Relaxed structures from a DFT study of these cases:
- Au (Fm-3m)
- pseudomorphic Au on Pd(111)

They can include metastable forms and reference structures, such as a clean host or a free molecule. Learned potentials proposed many of the starting structures, and made any amorphous part.

Whole layers (AuPd8, net moment 3.3 μB), relaxed in r2SCAN+rVV10 with the first 2 atoms held:
9
Lattice="2.7509 0 0 1.3755 2.3824 0 0 0 37.7" pbc="T T F"
Pd 1.375 0.794 2
Pd 2.751 1.588 4.246
Pd 0 0 6.487
Pd 1.375 0.794 8.736
Pd 2.75 1.589 10.987
Pd 2.75 0.001 13.236
Pd 1.374 0.795 15.483
Pd 2.749 1.589 17.744
Au 2.749 0.001 20.136

Whole layers (AuPd8, net moment 3.3 μB), relaxed in r2SCAN+rVV10 with the first 2 atoms held:
9
Lattice="2.7509 0 0 1.3755 2.3824 0 0 0 37.7" pbc="T T F"
Pd 1.375 0.794 2
Pd 2.751 1.588 4.246
Pd 0.001 0 6.486
Pd 1.376 0.795 8.735
Pd 2.752 1.589 10.987
Pd 0.002 0.001 13.236
Pd 1.378 0.796 15.481
Pd 2.753 1.59 17.748
Au 1.378 0.796 20.151

Whole layers (AuPd8), relaxed in PBEsol with the first 2 atoms held:
9
Lattice="2.7403 0 0 1.3701 2.3732 0 0 0 37.5545" pbc="T T F"
Pd 1.37 0.791 1.992
Pd 2.74 1.582 4.23
Pd 0 0 6.46
Pd 1.37 0.791 8.693
Pd 2.74 1.582 10.928
Pd 0 0 13.165
Pd 1.37 0.791 15.401
Pd 2.74 1.582 17.65
Au 0 0 20.02

Whole layers (AuPd8), relaxed in rev-vdW-DF2 with the first 2 atoms held:
9
Lattice="2.769 0 0 1.3845 2.3981 0 0 0 37.9481" pbc="T T F"
Pd 1.385 0.799 2.013
Pd 2.769 1.599 4.274
Pd 0 0 6.528
Pd 1.384 0.799 8.787
Pd 2.769 1.599 11.046
Pd 2.769 0 13.307
Pd 1.384 0.8 15.567
Pd 2.768 1.599 17.842
Au 2.768 0.001 20.244

Whole layers (AuPd8, net moment 2.3 μB), relaxed in RPBE with the first 2 atoms held:
9
Lattice="2.8144 0 0 1.4072 2.4373 0 0 0 38.5694" pbc="T T F"
Pd 1.407 0.812 2.046
Pd 2.814 1.625 4.344
Pd 0 0 6.634
Pd 1.407 0.813 8.932
Pd 2.814 1.625 11.232
Pd 2.814 0 13.53
Pd 1.407 0.813 15.828
Pd 2.814 1.625 18.139
Au 2.814 0 20.581

Whole layers (Au2Pd8, net moment 3.2 μB), relaxed in r2SCAN+rVV10 with the first 2 atoms held:
10
Lattice="2.7509 0 0 1.3755 2.3824 0 0 0 37.7" pbc="T T F"
Pd 1.375 0.794 2
Pd 2.751 1.588 4.246
Pd 1.377 2.379 6.486
Pd 1.378 0.789 8.735
Pd 2.755 1.58 10.986
Pd 1.381 2.372 13.234
Pd 1.382 0.782 15.485
Pd 2.758 1.575 17.744
Au 1.383 2.368 20.108
Au 1.385 0.775 22.717

Whole layers (Au2Pd8, net moment 3.2 μB), relaxed in r2SCAN+rVV10 with the first 2 atoms held:
10
Lattice="2.7509 0 0 1.3755 2.3824 0 0 0 37.7" pbc="T T F"
Pd 1.375 0.794 2
Pd 2.751 1.588 4.246
Pd 0 0 6.486
Pd 1.376 0.794 8.735
Pd 2.751 1.588 10.986
Pd 1.375 2.382 13.235
Pd 1.375 0.794 15.486
Pd 2.751 1.588 17.744
Au 1.375 2.381 20.113
Au 2.75 1.586 22.729

Whole layers (Au2Pd8), relaxed in PBEsol with the first 2 atoms held:
10
Lattice="2.7403 0 0 1.3701 2.3732 0 0 0 37.5545" pbc="T T F"
Pd 1.37 0.791 1.992
Pd 2.74 1.582 4.23
Pd 1.37 2.373 6.46
Pd 1.37 0.791 8.694
Pd 2.741 1.581 10.929
Pd 1.371 2.372 13.166
Pd 1.371 0.79 15.407
Pd 2.741 1.581 17.653
Au 1.371 2.371 20.004
Au 1.372 0.788 22.567

Whole layers (Au2Pd8), relaxed in rev-vdW-DF2 with the first 2 atoms held:
10
Lattice="2.769 0 0 1.3845 2.3981 0 0 0 37.9481" pbc="T T F"
Pd 1.385 0.799 2.013
Pd 2.769 1.599 4.274
Pd 1.386 2.396 6.528
Pd 1.387 0.795 8.786
Pd 2.772 1.593 11.045
Pd 1.389 2.39 13.305
Pd 1.389 0.79 15.571
Pd 2.774 1.588 17.84
Au 1.39 2.387 20.22
Au 1.391 0.786 22.838

Whole layers (Au2Pd8, net moment 2.2 μB), relaxed in RPBE with the first 2 atoms held:
10
Lattice="2.8144 0 0 1.4072 2.4373 0 0 0 38.5694" pbc="T T F"
Pd 1.407 0.812 2.046
Pd 2.814 1.625 4.344
Pd 2.812 0.004 6.633
Pd 1.402 0.822 8.93
Pd 2.807 1.638 11.229
Pd 2.806 0.017 13.528
Pd 1.397 0.832 15.83
Pd 2.803 1.646 18.138
Au 2.803 0.022 20.551
Au 1.395 0.835 23.244

Whole layers (Au3Pd8, net moment 3.2 μB), relaxed in r2SCAN+rVV10 with the first 2 atoms held:
11
Lattice="2.7509 0 0 1.3755 2.3824 0 0 0 37.7" pbc="T T F"
Pd 1.375 0.794 2
Pd 2.751 1.588 4.246
Pd 1.375 2.382 6.486
Pd 1.375 0.793 8.735
Pd 2.75 1.587 10.985
Pd 1.374 2.381 13.234
Pd 1.374 0.792 15.485
Pd 2.749 1.586 17.74
Au 4.124 2.381 20.099
Au 1.371 0.794 22.647
Au 2.745 1.588 25.301

Whole layers (Au3Pd8, net moment 3.2 μB), relaxed in r2SCAN+rVV10 with the first 2 atoms held:
11
Lattice="2.7509 0 0 1.3755 2.3824 0 0 0 37.7" pbc="T T F"
Pd 1.375 0.794 2
Pd 2.751 1.588 4.246
Pd 1.375 2.382 6.486
Pd 1.375 0.793 8.735
Pd 2.75 1.587 10.986
Pd 1.375 2.381 13.235
Pd 1.374 0.792 15.486
Pd 2.749 1.585 17.741
Au 4.123 2.379 20.1
Au 1.371 0.788 22.651
Au 4.122 2.375 25.306

Whole layers (Au3Pd8), relaxed in PBEsol with the first 2 atoms held:
11
Lattice="2.7403 0 0 1.3701 2.3732 0 0 0 37.5545" pbc="T T F"
Pd 1.37 0.791 1.992
Pd 2.74 1.582 4.23
Pd 1.37 2.373 6.459
Pd 1.37 0.79 8.694
Pd 2.739 1.581 10.929
Pd 1.369 2.371 13.165
Pd 1.369 0.789 15.406
Pd 2.739 1.579 17.649
Au 1.368 2.37 19.996
Au 1.367 0.787 22.515
Au 1.367 2.368 25.113

Whole layers (Au3Pd8), relaxed in rev-vdW-DF2 with the first 2 atoms held:
11
Lattice="2.769 0 0 1.3845 2.3981 0 0 0 37.9481" pbc="T T F"
Pd 1.385 0.799 2.013
Pd 2.769 1.599 4.274
Pd 0 0 6.527
Pd 1.385 0.799 8.784
Pd 2.769 1.599 11.042
Pd 0 0 13.302
Pd 1.385 0.799 15.566
Pd 2.769 1.599 17.833
Au 1.385 2.398 20.207
Au 1.384 0.799 22.772
Au 1.384 2.397 25.44

Whole layers (Au3Pd8, net moment 2.3 μB), relaxed in RPBE with the first 2 atoms held:
11
Lattice="2.8144 0 0 1.4072 2.4373 0 0 0 38.5694" pbc="T T F"
Pd 1.407 0.812 2.046
Pd 2.814 1.625 4.344
Pd 0.001 0.002 6.633
Pd 1.408 0.816 8.932
Pd 2.816 1.629 11.231
Pd 2.816 0.006 13.529
Pd 1.409 0.819 15.832
Pd 2.817 1.632 18.136
Au 2.817 0.008 20.544
Au 1.409 0.819 23.165
Au 2.816 0.008 25.932

Whole layers (AuPd8, net moment 2.8 μB), relaxed in r2SCAN+rVV10 with the first 2 atoms held:
9
Lattice="2.7509 0 0 1.3755 2.3824 0 0 0 37.7" pbc="T T F"
Pd 1.375 0.794 2
Pd 2.751 1.588 4.246
Pd 0 0 6.486
Pd 1.375 0.794 8.735
Pd 2.751 1.588 10.984
Pd 0 0 13.235
Pd 1.375 0.794 15.491
Au 2.751 1.588 17.86
Pd 0 0 20.218

Whole layers (AuPd8, net moment 2.8 μB), relaxed in r2SCAN+rVV10 with the first 2 atoms held:
9
Lattice="2.7509 0 0 1.3755 2.3824 0 0 0 37.7" pbc="T T F"
Pd 1.375 0.794 2
Pd 2.751 1.588 4.246
Pd 0 0 6.486
Pd 1.375 0.794 8.735
Pd 2.751 1.588 10.984
Pd 0 0 13.235
Pd 1.375 0.794 15.492
Au 2.751 1.588 17.865
Pd 1.376 0.794 20.23

Whole layers (AuPd8), relaxed in PBEsol with the first 2 atoms held:
9
Lattice="2.7403 0 0 1.3701 2.3732 0 0 0 37.5545" pbc="T T F"
Pd 1.37 0.791 1.992
Pd 2.74 1.582 4.23
Pd 0 0 6.46
Pd 1.37 0.791 8.694
Pd 2.74 1.582 10.929
Pd 0 0 13.168
Pd 1.37 0.791 15.412
Au 2.74 1.582 17.767
Pd 0 0 20.111

Whole layers (AuPd8), relaxed in rev-vdW-DF2 with the first 2 atoms held:
9
Lattice="2.769 0 0 1.3845 2.3981 0 0 0 37.9481" pbc="T T F"
Pd 1.385 0.799 2.013
Pd 2.769 1.599 4.274
Pd 0 0 6.527
Pd 1.385 0.799 8.786
Pd 2.769 1.599 11.044
Pd 0 0 13.307
Pd 1.385 0.799 15.576
Au 2.769 1.599 17.958
Pd 0 0 20.331

Whole layers (AuPd8, net moment 2 μB), relaxed in RPBE with the first 2 atoms held:
9
Lattice="2.8144 0 0 1.4072 2.4373 0 0 0 38.5694" pbc="T T F"
Pd 1.407 0.812 2.046
Pd 2.814 1.625 4.344
Pd 0 0 6.632
Pd 1.407 0.812 8.93
Pd 2.815 1.625 11.227
Pd 0 0 13.529
Pd 1.407 0.812 15.835
Au 2.815 1.625 18.253
Pd 1.407 2.437 20.657
